Relaxed structures from a DFT study of interstitial O in a stack of amorphous HfO2 between W(110) electrodes with 6.2 more O per nm²

They can include metastable forms and reference structures, such as a clean host or a free molecule. Learned potentials proposed many of the starting structures, and made any amorphous part.

A periodic cell (Hf52O119W80), relaxed in r2SCAN:
251
Lattice="10.3903 0 0 -0.9665 10.9352 0 -1.0394 0.0606 28.8357" pbc="T T T"
W 0.178 2.048 0.015
W 7.938 2.591 0.019
W 2.597 4.074 0.035
W 7.19 10.842 0.012
W -0.047 4.829 0.305
W 0.923 8.564 2.118
W 5.997 9.906 2.142
W 3.32 10.614 2.121
W 1.632 0.34 2.16
W 9.376 1.013 2.216
W 6.706 1.707 2.223
W 4.066 2.391 2.155
W 1.438 3.018 2.195
W 6.499 4.434 2.225
W 3.846 5.118 2.202
W 1.199 5.843 2.232
W 8.868 6.539 2.203
W 6.243 7.178 2.162
W 3.593 7.884 2.155
W 8.639 9.223 2.153
W 9.126 3.719 2.26
W 0.043 4.655 4.323
W 5.492 0.71 4.412
W 2.842 1.373 4.428
W 2.623 4.109 4.428
W 5.035 6.179 4.43
W 2.376 6.864 4.431
W -0.296 7.616 4.388
W 7.409 8.251 4.443
W 4.758 8.923 4.397
W 2.112 9.599 4.421
W -0.553 10.275 4.436
W 8.151 0.018 4.456
W 0.185 2.033 4.479
W 7.924 2.755 4.491
W 5.267 3.446 4.462
W 7.671 5.495 4.488
O 9.556 6.001 5.477
W 3.579 7.905 6.618
W 1.62 0.364 6.735
W 9.363 1.032 6.743
W 6.689 1.728 6.669
W 4.023 2.419 6.656
W 1.369 3.095 6.721
W 6.459 4.445 6.736
W 3.803 5.143 6.675
W 1.081 5.843 6.663
W 6.201 7.189 6.699
W 0.88 8.622 6.658
W 5.981 9.904 6.659
W 3.298 10.613 6.68
W 8.619 9.22 6.753
W 9.096 3.722 6.893
W 8.757 6.546 7.206
W 2.29 6.911 8.593
W 5.526 0.709 8.727
W 2.56 4.2 8.844
W 7.911 2.678 8.947
W 4.963 6.12 8.891
W 4.784 8.776 8.91
W -0.444 10.273 8.852
W 7.142 10.918 8.877
W 3.013 1.495 9.017
W 0.355 2.124 9.05
W 5.273 3.315 8.969
W 2.136 9.721 8.971
W -0.127 7.554 9.099
W 7.281 8.134 9.068
W 0.108 4.766 9.205
W 7.478 5.415 9.155
O 3.258 5.936 10.198
O 5.353 10.388 10.196
O 3.536 3.182 10.338
O 7.847 9.628 10.334
O 0.568 0.643 10.449
O 8.126 3.999 10.514
O 5.64 4.747 10.525
O 3.362 8.729 10.518
O 8.25 1.321 10.559
O 7.775 6.851 10.65
O 3.087 0.184 10.833
O 0.26 3.287 10.764
O 0.052 6.257 10.779
Hf 1.793 7.57 11.408
Hf 6.699 2.844 11.606
O -0.041 8.584 11.596
Hf 3.825 10.42 11.828
Hf 3.986 4.875 11.888
Hf 6.922 10.599 11.942
Hf 0.456 10.56 11.999
O 6.169 0.965 12.146
Hf 9.007 7.184 12.222
Hf -0.142 2.367 12.512
O 5.384 9.211 12.518
O 9.807 0.162 12.577
O 2.519 6.202 12.661
O 2.27 9.176 12.729
O 1.689 1.497 12.921
O 8.218 2.519 12.914
O 5.36 3.577 12.946
O 7.872 8.809 12.931
O 2.863 3.817 13.218
O 5.081 6.089 13.216
O -0.01 6.477 13.561
O 4.143 0.336 13.728
O 7.748 6.389 13.709
O -0.092 3.99 13.758
Hf 6.109 7.799 13.775
O 0.232 9.831 14.099
Hf 1.586 5.167 14.187
O 7.695 0.102 14.255
Hf 3.166 2.066 14.254
O -0.426 1.428 14.6
Hf 8.681 10.163 14.564
Hf 2.164 9.734 14.741
Hf 5.392 4.722 14.767
Hf 8.034 2.146 14.922
O 7.281 4.051 14.941
Hf 9.074 5.473 14.963
O 4.487 8.654 14.978
O 7.11 8.814 15.313
O 1.894 3.205 15.524
O 3.431 5.454 15.499
O 4.595 2.948 15.562
O 2.288 0.701 15.664
O 5.782 6.578 15.841
O 2.125 7.951 15.805
O 0.575 5.55 15.926
Hf 5.532 10.221 15.873
O -1.114 7.546 15.97
O 6.668 1.329 16.203
Hf 0.542 1.826 16.374
O 9.217 2.988 16.382
O 3.472 10.425 16.405
O 8.8 10.843 16.507
Hf 3.877 7.287 16.618
O 8.199 5.509 16.871
Hf 7.429 7.459 16.944
Hf 2.787 4.222 17.219
Hf 0.596 7.344 17.161
O 0.62 9.483 17.349
Hf 5.442 2.374 17.473
O 6.196 9.231 17.483
Hf 2.943 0.041 17.64
O 4.867 4.407 17.696
O 2.519 6.211 17.723
O 0.834 3.366 17.812
O 3.438 2.075 17.944
Hf 9.216 4.193 18.075
O 7.289 3.213 18.182
O 1.053 0.935 18.302
O -0.061 5.807 18.466
O 8.684 8.176 18.507
O 4.054 8.384 18.537
Hf -1.134 10.166 18.458
O 5.786 0.581 18.62
O 6.514 6.746 18.736
O 8.436 0.061 19.054
O 1.224 7.801 19.145
O 2.508 4.258 19.298
Hf 6.127 4.809 19.344
Hf 5.751 9.747 19.433
O 2.286 10.654 19.557
Hf 7.708 1.882 19.739
Hf 1.43 2.559 19.73
O -0.801 2.657 19.718
O 5.601 2.765 19.789
O 8.126 5.094 19.765
Hf 1.314 5.796 19.949
Hf 2.732 8.548 20.095
Hf 8.121 7.107 20.188
Hf 4.663 1.074 20.408
O -0.63 9.877 20.362
O 6.683 8.551 20.826
O 3.075 2.208 20.939
O 4.195 9.858 20.856
O 6.85 0.592 20.981
O 2.843 6.638 21.006
O -0.368 6.76 20.997
O 0.814 4.092 21.134
O 5.806 5.214 21.222
O 0.822 1.428 21.578
O 7.742 2.924 21.62
O 1.791 9.179 21.847
Hf 0.101 10.247 22.086
Hf -0.624 2.991 22.162
O 7.751 6.87 22.392
O 4.851 1.102 22.473
O 4.13 8.088 22.801
Hf 6.896 1.347 22.945
Hf 2.43 2.28 22.93
Hf 6.973 4.87 22.857
Hf 6.13 8.133 22.904
Hf 3.473 10.027 22.883
O 9.123 4.772 23.017
Hf 3.336 6.164 22.99
Hf -0.548 6.722 22.991
O 2.65 0.226 23.226
O 8.925 1.294 23.192
O -0.914 8.872 23.171
O 5.713 10.135 23.332
O 3.037 4.192 23.421
O 1.424 6.705 23.478
O 5.428 6.142 23.569
O 6.284 3.186 23.692
O 0.605 2.637 23.824
O 0.804 0.103 24.938
O 3.644 10.155 24.909
O 3.015 2.067 24.965
O -0.839 7.002 25.049
O 6.251 8.175 24.979
O 6.799 1.169 25.109
Hf -0.74 1.41 25.102
O 7.264 5.29 25.12
O 3.366 6.362 25.18
O 1.1 8.963 25.154
O 7.841 10.44 25.222
Hf -0.975 9.142 25.281
Hf 1.834 10.961 25.372
O 8.72 3.156 25.464
O 0.977 4.959 25.54
Hf 2.832 4.032 25.606
Hf 5.799 10.131 25.634
O 4.844 4.332 25.726
Hf 1.459 7.014 25.695
Hf 6.542 3.147 25.751
Hf 5.494 6.332 25.796
Hf -1.17 5.081 26.167
O -0.005 1.052 27.317
O 0.109 6.666 27.265
O 4.819 7.668 27.332
O 2.875 0.2 27.367
O 2.529 3.015 27.427
O 7.334 4.133 27.368
O 2.176 8.283 27.425
O -0.59 9.155 27.356
O 4.638 10.447 27.409
O 5.312 2.33 27.45
O 7.054 9.687 27.457
O -0.235 3.815 27.627
W 4.506 0.665 28.744
W 1.788 1.359 28.71
W -1.2 7.529 28.722
W 6.527 8.043 28.712
W 3.793 8.844 28.7
W 1.139 9.557 28.716
W -1.584 10.362 28.712
W 4.195 3.462 28.824
W 6.704 5.452 28.826
W 4.177 6.097 28.805
W 1.522 6.774 28.798

A periodic cell (Hf52O119W80), relaxed in r2SCAN:
251
Lattice="10.3903 0 0 -0.9665 10.9352 0 -1.0394 0.0606 28.8357" pbc="T T T"
W 0.132 2.056 0.028
W 7.903 2.58 0.022
W 2.543 4.081 0.05
W 7.162 10.836 0.01
W -0.098 4.846 0.348
W 8.815 6.56 2.119
W 6.164 7.163 2.127
W 0.902 8.559 2.127
W 8.619 9.255 2.137
W 5.966 9.895 2.135
W 3.284 10.605 2.127
W 1.602 0.349 2.171
W 9.342 1.014 2.222
W 6.658 1.678 2.213
W 4.011 2.378 2.16
W 1.37 3.04 2.239
W 6.443 4.398 2.201
W 3.784 5.105 2.211
W 3.565 7.879 2.155
W 9.078 3.717 2.286
W 1.16 5.846 2.271
O 8.693 6.682 4.134
W 5.463 0.687 4.415
W 4.98 6.152 4.433
W 7.382 8.237 4.423
W 4.749 8.907 4.4
W 2.137 9.618 4.44
W -0.567 10.269 4.446
W 2.788 1.354 4.452
W 0.144 2.06 4.496
W 7.872 2.685 4.486
W 5.17 3.368 4.452
W 2.55 4.105 4.454
W -0.067 4.744 4.493
W 7.444 5.267 4.5
W 2.389 6.859 4.462
W -0.093 7.682 4.473
W 7.167 10.931 4.455
W 5.964 9.869 6.643
W 9.353 0.995 6.747
W 6.669 1.682 6.671
W 3.994 2.388 6.672
W 6.42 4.378 6.736
W 3.8 5.101 6.698
W 1.091 5.805 6.67
W 6.208 7.152 6.68
W 3.582 7.87 6.659
W 0.901 8.596 6.701
W 8.617 9.185 6.723
W 3.289 10.583 6.693
W 1.607 0.34 6.77
W 1.35 3.069 6.757
W 9.103 3.75 6.792
W 8.866 6.456 6.893
W 2.29 6.868 8.622
W 5.504 0.684 8.735
W 7.141 10.905 8.845
W 7.921 2.695 8.923
W 2.584 4.163 8.869
W 5.03 6.093 8.893
W 7.359 8.15 8.94
W 4.824 8.755 8.922
W -0.483 10.156 8.922
W 3.018 1.442 9.05
W 0.316 2.083 9.041
W 5.292 3.289 8.971
W 7.614 5.44 9.013
W -0.224 7.42 8.975
W 2.123 9.66 9.007
W 0.092 4.707 9.224
O 3.298 5.875 10.178
O 5.393 10.374 10.193
O 7.956 9.659 10.261
O 0.636 0.619 10.427
O 3.552 3.14 10.362
O 8.196 4.047 10.446
O 8.048 6.901 10.445
O 8.296 1.321 10.506
O 5.674 4.685 10.547
O 3.397 8.714 10.528
O 3.127 0.171 10.836
O 0.299 3.252 10.771
O 0.152 6.247 10.801
Hf 1.782 7.585 11.409
Hf 6.749 2.872 11.59
O 0.002 8.595 11.774
Hf 3.871 10.425 11.839
Hf 4.024 4.869 11.887
Hf 6.97 10.591 11.906
Hf 0.501 10.564 12.017
O 6.229 0.979 12.116
Hf 9.069 7.168 12.208
Hf -0.086 2.384 12.541
O 5.424 9.222 12.513
O 9.844 0.169 12.563
O 2.564 6.227 12.651
O 2.322 9.201 12.744
O 1.739 1.499 12.93
O 8.267 2.547 12.893
O 7.889 8.799 12.889
O 5.392 3.559 12.954
O 2.891 3.83 13.222
O 5.13 6.086 13.204
O 0.032 6.481 13.574
O 4.205 0.356 13.738
O 7.794 6.386 13.675
O -0.047 4.005 13.769
Hf 6.149 7.803 13.765
O 0.273 9.867 14.137
O 7.73 0.113 14.236
Hf 1.637 5.193 14.189
Hf 3.215 2.08 14.26
O -0.395 1.438 14.592
Hf 8.713 10.172 14.555
Hf 2.207 9.748 14.744
Hf 5.429 4.726 14.761
Hf 8.061 2.154 14.909
O 7.32 4.063 14.928
Hf 9.115 5.481 14.963
O 4.524 8.662 14.966
O 7.153 8.82 15.299
O 1.933 3.217 15.529
O 3.469 5.468 15.494
O 4.637 2.956 15.564
O 2.334 0.723 15.672
O 5.822 6.585 15.827
O 2.162 7.962 15.803
O 0.617 5.554 15.931
Hf 5.563 10.23 15.855
O -1.081 7.541 15.973
O 6.698 1.335 16.197
Hf 0.576 1.836 16.37
O 9.24 2.99 16.376
O 3.507 10.427 16.412
O 8.826 10.849 16.495
Hf 3.917 7.302 16.614
O 8.224 5.512 16.866
Hf 7.458 7.463 16.94
Hf 2.801 4.243 17.227
Hf 0.636 7.349 17.162
O 0.645 9.488 17.352
Hf 5.461 2.377 17.47
O 6.206 9.226 17.465
Hf 2.968 0.047 17.641
O 4.88 4.413 17.699
O 2.559 6.235 17.714
O 0.851 3.369 17.808
O 3.46 2.082 17.952
Hf 9.233 4.195 18.072
O 7.304 3.216 18.178
O 1.072 0.941 18.298
O -0.032 5.806 18.461
O 8.691 8.185 18.513
Hf -1.118 10.174 18.451
O 5.801 0.587 18.62
O 4.076 8.401 18.553
O 6.526 6.749 18.723
O 8.445 0.058 19.044
O 1.236 7.803 19.152
O 2.503 4.276 19.302
Hf 6.145 4.809 19.338
Hf 5.749 9.745 19.42
O 2.297 10.66 19.56
Hf 7.719 1.879 19.735
Hf 1.436 2.566 19.73
O -0.791 2.659 19.712
O 5.615 2.771 19.788
O 8.143 5.103 19.754
Hf 1.304 5.803 19.974
Hf 2.743 8.551 20.104
Hf 8.115 7.115 20.188
Hf 4.669 1.083 20.406
O -0.619 9.891 20.355
O 6.677 8.553 20.823
O 3.079 2.217 20.941
O 4.201 9.866 20.859
O 6.857 0.596 20.981
O 2.844 6.641 21.017
O -0.375 6.769 21.001
O 0.815 4.096 21.145
O 5.826 5.227 21.212
O 0.823 1.437 21.584
O 7.748 2.926 21.615
O 1.792 9.187 21.847
Hf 0.101 10.254 22.083
Hf -0.626 2.996 22.168
O 7.744 6.879 22.398
O 4.849 1.108 22.472
O 4.119 8.095 22.806
Hf 6.896 1.349 22.94
Hf 2.426 2.287 22.934
Hf 6.969 4.878 22.858
Hf 6.119 8.136 22.903
Hf 3.47 10.036 22.884
O 9.116 4.779 23.02
Hf 3.321 6.171 23.004
Hf -0.562 6.731 22.998
O 2.645 0.232 23.231
O 8.922 1.301 23.198
O -0.92 8.883 23.168
O 5.707 10.139 23.331
O 3.021 4.2 23.429
O 1.408 6.711 23.485
O 5.415 6.143 23.565
O 6.279 3.19 23.682
O 0.601 2.643 23.832
O 0.795 0.111 24.946
O 3.633 10.155 24.91
O 3.007 2.071 24.974
O 6.237 8.178 24.978
O 6.769 1.17 25.106
Hf -0.745 1.422 25.108
O 7.248 5.292 25.124
O -0.858 7.012 25.051
O 3.345 6.365 25.189
O 1.086 8.967 25.16
O 7.827 10.455 25.227
Hf -0.991 9.153 25.278
Hf 1.824 10.963 25.374
O 8.7 3.159 25.467
Hf 2.81 4.035 25.617
O 0.952 4.96 25.553
Hf 5.783 10.132 25.632
Hf 6.513 3.142 25.742
O 4.825 4.331 25.715
Hf 1.434 7.016 25.704
Hf 5.476 6.334 25.798
Hf -1.202 5.087 26.18
O -0.035 1.072 27.323
O 0.077 6.667 27.269
O 4.787 7.673 27.324
O -0.616 9.173 27.348
O 2.833 0.209 27.371
O 2.472 3.02 27.437
O 7.298 4.109 27.366
O 2.139 8.28 27.435
O 4.607 10.442 27.407
O 5.269 2.322 27.457
O 7.024 9.682 27.451
O -0.294 3.836 27.654
W 4.475 0.66 28.741
W 1.74 1.359 28.715
W -1.216 7.548 28.723
W 6.502 8.027 28.69
W 3.763 8.845 28.694
W 1.111 9.566 28.721
W -1.618 10.372 28.705
W 4.133 3.444 28.826
W 6.642 5.429 28.797
W 4.133 6.087 28.782
W 1.477 6.772 28.81

A periodic cell (Hf52O119W80), relaxed in r2SCAN:
251
Lattice="10.3903 0 0 -0.9665 10.9352 0 -1.0394 0.0606 28.8357" pbc="T T T"
W 0.144 2.055 0.027
W 7.916 2.598 0.011
W 2.547 4.074 0.046
W 7.163 10.858 0.006
W -0.075 4.837 0.327
W 4.023 2.384 2.15
W 6.185 7.203 2.099
W 0.884 8.554 2.136
W 8.617 9.231 2.15
W 5.966 9.906 2.135
W 3.287 10.607 2.115
W 1.601 0.343 2.172
W 9.352 1.018 2.223
W 6.672 1.689 2.199
W 1.383 3.035 2.24
W 6.455 4.426 2.173
W 3.79 5.12 2.195
W 8.843 6.557 2.185
W 3.552 7.877 2.154
W 9.096 3.726 2.265
W 1.143 5.829 2.278
W 7.55 5.617 4.275
W 5.466 0.69 4.405
W 2.82 1.356 4.435
W 7.873 2.677 4.436
W 5.21 3.42 4.424
W 2.57 4.104 4.443
W 4.988 6.174 4.407
W 2.344 6.861 4.442
W 7.417 8.241 4.417
W 4.746 8.911 4.387
W 2.09 9.581 4.426
W -0.563 10.259 4.446
W 7.179 10.934 4.447
W 0.178 2.039 4.513
W -0.063 4.787 4.472
W -0.332 7.528 4.455
O 8.23 4.317 5.593
W 3.581 7.872 6.629
W 0.898 8.575 6.638
W 5.981 9.866 6.636
W 6.7 1.662 6.663
W 4.034 2.389 6.659
W 1.427 3.058 6.743
W 6.437 4.391 6.696
W 3.831 5.109 6.669
W 1.126 5.807 6.657
W 6.227 7.156 6.665
W 8.62 9.183 6.725
W 3.31 10.58 6.675
W 1.628 0.312 6.762
W 9.387 1 6.788
W 8.895 6.528 6.834
W 9.303 3.708 7.136
W 2.323 6.88 8.616
W 5.547 0.664 8.711
W 2.647 4.169 8.861
W 5.051 6.103 8.861
W -0.202 7.43 8.9
W 4.831 8.743 8.912
W -0.457 10.151 8.907
W 7.135 10.857 8.871
W 3.039 1.467 9.017
W 7.881 2.642 8.985
W 5.354 3.288 8.952
W 7.375 8.1 8.986
W 2.135 9.669 8.977
W 0.484 2.054 9.111
W 7.597 5.408 9.084
W 0.187 4.708 9.25
O 3.34 5.856 10.128
O 5.386 10.355 10.192
O 7.905 9.61 10.309
O 3.618 3.155 10.358
O 0.578 0.545 10.456
O 8.304 1.285 10.522
O 8.169 3.988 10.506
O 5.713 4.754 10.486
O 3.377 8.708 10.508
O 7.865 6.84 10.573
O 3.124 0.187 10.821
O 0.31 3.242 10.806
O 0.067 6.335 10.781
Hf 1.716 7.613 11.386
Hf 6.724 2.862 11.62
O -0.037 8.64 11.804
Hf 3.852 10.415 11.83
Hf 4.022 4.89 11.868
Hf 6.96 10.59 11.933
O 6.205 0.968 12.116
Hf 0.506 10.581 12.05
Hf 9.021 7.197 12.206
O 5.403 9.222 12.52
O 9.832 0.175 12.599
Hf -0.118 2.386 12.567
O 2.521 6.22 12.585
O 2.305 9.211 12.741
O 1.718 1.525 12.939
O 8.238 2.526 12.92
O 5.389 3.6 12.94
O 7.865 8.82 12.927
O 2.901 3.854 13.225
O 5.096 6.109 13.207
O 0.006 6.485 13.558
O 4.176 0.372 13.728
O 7.768 6.404 13.702
O -0.069 4.014 13.781
Hf 6.127 7.816 13.78
Hf 1.618 5.211 14.171
O 0.269 9.886 14.165
O 7.712 0.121 14.262
Hf 3.196 2.098 14.266
O -0.41 1.451 14.614
Hf 8.702 10.178 14.575
Hf 5.409 4.748 14.763
Hf 2.205 9.763 14.752
Hf 8.043 2.164 14.938
O 7.298 4.07 14.938
Hf 9.101 5.496 14.962
O 4.504 8.68 14.98
O 7.131 8.832 15.318
O 1.914 3.236 15.529
O 3.448 5.488 15.493
O 4.625 2.973 15.56
O 2.323 0.744 15.684
O 5.801 6.598 15.835
O 2.148 7.98 15.812
O 0.609 5.58 15.921
Hf 5.552 10.243 15.874
O -1.094 7.567 15.974
O 6.68 1.348 16.216
Hf 0.564 1.852 16.382
O 9.227 3.004 16.393
O 3.493 10.449 16.417
O 8.806 10.866 16.513
Hf 3.9 7.316 16.623
O 8.214 5.53 16.868
Hf 7.446 7.477 16.945
Hf 2.782 4.263 17.225
Hf 0.618 7.368 17.162
O 0.63 9.507 17.361
Hf 5.442 2.397 17.478
O 6.196 9.241 17.484
Hf 2.954 0.063 17.648
O 4.863 4.432 17.7
O 2.54 6.249 17.722
O 0.839 3.389 17.814
O 3.443 2.1 17.956
Hf 9.218 4.214 18.08
O 7.288 3.236 18.185
O 1.059 0.958 18.309
O -0.046 5.823 18.461
O 8.682 8.198 18.515
Hf -1.131 10.189 18.46
O 5.783 0.602 18.626
O 4.058 8.418 18.553
O 6.513 6.764 18.73
O 8.432 0.077 19.055
O 1.221 7.82 19.154
O 2.497 4.292 19.304
Hf 6.128 4.827 19.342
Hf 5.739 9.765 19.431
O 2.281 10.679 19.569
Hf 7.706 1.898 19.739
Hf 1.429 2.584 19.734
O -0.804 2.676 19.719
O 5.6 2.787 19.791
O 8.128 5.119 19.762
Hf 1.297 5.819 19.969
Hf 2.728 8.568 20.106
Hf 8.107 7.131 20.192
Hf 4.657 1.098 20.412
O -0.638 9.898 20.367
O 6.668 8.569 20.828
O 3.071 2.237 20.945
O 4.188 9.879 20.865
O 6.842 0.613 20.983
O 2.834 6.658 21.016
O -0.383 6.782 21.003
O 0.805 4.112 21.144
O 5.807 5.239 21.218
O 0.816 1.45 21.583
O 7.736 2.942 21.62
O 1.779 9.198 21.853
Hf 0.088 10.267 22.091
Hf -0.634 3.009 22.167
O 7.735 6.89 22.398
O 4.838 1.121 22.478
O 4.111 8.107 22.809
Hf 6.885 1.364 22.942
Hf 2.418 2.298 22.935
Hf 6.96 4.889 22.859
Hf 6.111 8.149 22.905
Hf 3.459 10.047 22.886
O 9.108 4.791 23.021
Hf 3.315 6.183 23
Hf -0.57 6.742 22.998
O 2.635 0.244 23.232
O 8.914 1.31 23.193
O -0.93 8.893 23.175
O 5.698 10.152 23.333
O 3.015 4.211 23.428
O 1.401 6.723 23.484
O 5.407 6.156 23.567
O 6.266 3.203 23.684
O 0.592 2.653 23.831
O 0.787 0.121 24.947
O 3.625 10.169 24.912
O 3.001 2.082 24.972
O 6.231 8.19 24.979
O 6.771 1.185 25.105
Hf -0.757 1.428 25.103
O 7.241 5.304 25.118
O -0.863 7.021 25.053
O 3.338 6.377 25.187
O 1.078 8.979 25.16
O 7.822 10.461 25.22
Hf -0.996 9.162 25.283
Hf 1.816 10.977 25.375
O 8.693 3.169 25.457
O 0.949 4.971 25.546
Hf 2.804 4.047 25.613
Hf 5.778 10.147 25.629
Hf 6.511 3.159 25.743
O 4.818 4.346 25.718
Hf 1.426 7.026 25.7
Hf 5.47 6.346 25.795
Hf -1.204 5.09 26.175
O -0.039 1.056 27.329
O 0.068 6.667 27.27
O 4.783 7.685 27.324
O 2.827 0.206 27.372
O 2.486 3.026 27.432
O 7.307 4.136 27.357
O 2.133 8.281 27.428
O -0.622 9.16 27.362
O 7.024 9.706 27.446
O 4.608 10.459 27.402
O 5.277 2.344 27.452
O -0.276 3.824 27.633
W 4.47 0.663 28.74
W 1.75 1.363 28.72
W -1.222 7.539 28.732
W 6.505 8.059 28.69
W 3.755 8.861 28.688
W 1.106 9.553 28.723
W -1.621 10.372 28.714
W 4.149 3.468 28.817
W 6.671 5.459 28.802
W 4.142 6.107 28.771
W 1.481 6.777 28.806
